Relaxed structures from a DFT study of OH adsorbed on Ni-terminated δ-Ni2Si(100) (axes b < a < c)

They can include metastable forms and reference structures, such as a clean host or a free molecule. Learned potentials proposed many of the starting structures, and made any amorphous part.

A slab (HNi48OSi24), relaxed in rev-vdW-DF2 with the first 32 atoms held:
74
Lattice="10.2355 0 0 -0.551 10.2207 0 0 0 22.5" pbc="T T F"
Ni 0.311 1.679 6
Ni 7.85 4.234 6
Ni 5.154 6.789 6
Ni 2.457 9.344 6
Ni 4.737 0.949 6.646
Ni 2.041 3.504 6.646
Ni 9.58 6.059 6.646
Ni 6.883 8.614 6.646
Si 9.008 0.055 6.872
Si 6.311 2.61 6.872
Si 3.615 5.165 6.872
Si 0.918 7.72 6.872
Si 2.542 1.332 7.232
Si -0.155 3.887 7.232
Si 7.384 6.443 7.232
Si 4.687 8.998 7.232
Ni 8.507 2.226 7.459
Ni 5.81 4.782 7.459
Ni 3.114 7.337 7.459
Ni 0.417 9.892 7.459
Ni 6.777 0.401 8.104
Ni 4.081 2.956 8.104
Ni 1.384 5.511 8.104
Ni 8.923 8.067 8.104
Ni 0.762 2.154 8.508
Ni 8.3 4.709 8.508
Ni 5.604 7.264 8.508
Ni 2.907 9.819 8.508
Ni 9.268 0.329 9.154
Ni 6.571 2.884 9.154
Ni 3.874 5.439 9.154
Ni 1.178 7.994 9.154
Si 4.995 1.224 9.347
Si 2.302 3.775 9.346
Si 9.838 6.332 9.322
Si 7.141 8.886 9.322
Si 8.724 2.475 9.792
Si 6.032 5.015 9.78
Si 3.348 7.568 9.79
Si 0.642 10.129 9.789
Ni 2.768 1.569 9.925
Ni 0.079 4.133 9.913
Ni 7.623 6.692 9.92
Ni 4.919 9.244 9.913
Ni 7.192 0.835 10.536
Ni 4.477 3.374 10.523
Ni 1.797 5.948 10.535
Ni 9.342 8.512 10.554
Ni 0.328 1.715 11.048
Ni 2.49 9.363 11.05
Ni 7.891 4.314 11.074
Ni 5.223 6.831 11.07
Ni 9.547 6.082 11.547
Ni 4.708 0.903 11.576
Ni 1.999 3.472 11.574
Ni 6.9 8.577 11.551
Si 8.946 0.01 12.22
Si 2.512 1.301 12.249
Ni 8.459 2.218 12.213
Si -0.188 3.896 12.236
Ni 5.738 4.703 12.175
Ni 3.106 7.288 12.212
Si 0.879 7.66 12.231
Si 4.7 8.961 12.239
Ni 0.386 9.862 12.219
Si 6.22 2.507 12.297
Si 3.52 5.069 12.292
Si 7.3 6.378 12.268
Ni 6.753 0.341 12.892
Ni 4.02 2.892 12.898
Ni 1.327 5.484 12.889
Ni 8.934 8.076 12.968
O 7.701 6.751 13.942
H 8.18 6.029 14.395

A slab (HNi48OSi24), relaxed in rev-vdW-DF2 with the first 32 atoms held:
74
Lattice="10.2355 0 0 -0.551 10.2207 0 0 0 22.5" pbc="T T F"
Ni 0.311 1.679 6
Ni 7.85 4.234 6
Ni 5.154 6.789 6
Ni 2.457 9.344 6
Ni 4.737 0.949 6.646
Ni 2.041 3.504 6.646
Ni 9.58 6.059 6.646
Ni 6.883 8.614 6.646
Si 9.008 0.055 6.872
Si 6.311 2.61 6.872
Si 3.615 5.165 6.872
Si 0.918 7.72 6.872
Si 2.542 1.332 7.232
Si -0.155 3.887 7.232
Si 7.384 6.443 7.232
Si 4.687 8.998 7.232
Ni 8.507 2.226 7.459
Ni 5.81 4.782 7.459
Ni 3.114 7.337 7.459
Ni 0.417 9.892 7.459
Ni 6.777 0.401 8.104
Ni 4.081 2.956 8.104
Ni 1.384 5.511 8.104
Ni 8.923 8.067 8.104
Ni 0.762 2.154 8.508
Ni 8.3 4.709 8.508
Ni 5.604 7.264 8.508
Ni 2.907 9.819 8.508
Ni 9.268 0.329 9.154
Ni 6.571 2.884 9.154
Ni 3.874 5.439 9.154
Ni 1.178 7.994 9.154
Si 5 1.223 9.354
Si 2.296 3.78 9.358
Si 9.842 6.328 9.357
Si 7.143 8.891 9.353
Si 8.726 2.461 9.795
Si 6.044 5.011 9.791
Si 3.345 7.581 9.786
Si 0.635 10.135 9.789
Ni 2.775 1.58 9.924
Ni 0.077 4.13 9.95
Ni 7.619 6.689 9.923
Ni 4.922 9.246 9.929
Ni 4.481 3.398 10.537
Ni 1.803 5.954 10.522
Ni 9.343 8.491 10.538
Ni 7.206 0.854 10.563
Ni 0.352 1.756 11.01
Ni 7.94 4.283 11.025
Ni 5.19 6.798 11.046
Ni 2.463 9.382 11.046
Ni 4.681 0.906 11.58
Ni 2.013 3.495 11.606
Ni 9.574 6.045 11.605
Ni 6.842 8.557 11.579
Ni 8.432 2.157 12.241
Ni 5.822 4.715 12.196
Ni 3.091 7.314 12.19
Ni 0.349 9.901 12.199
Si 2.498 1.329 12.26
Si 6.21 2.492 12.264
Si -0.122 3.943 12.338
Si 3.596 5.1 12.291
Si 7.385 6.4 12.26
Si 0.855 7.702 12.3
Si 4.655 8.964 12.257
Si 8.344 10.174 12.258
Ni 6.697 0.316 12.92
Ni 4.039 2.91 12.906
Ni 1.421 5.551 12.881
Ni 8.876 8.031 12.91
O 9.446 3.196 13.757
H 10.074 2.609 14.223
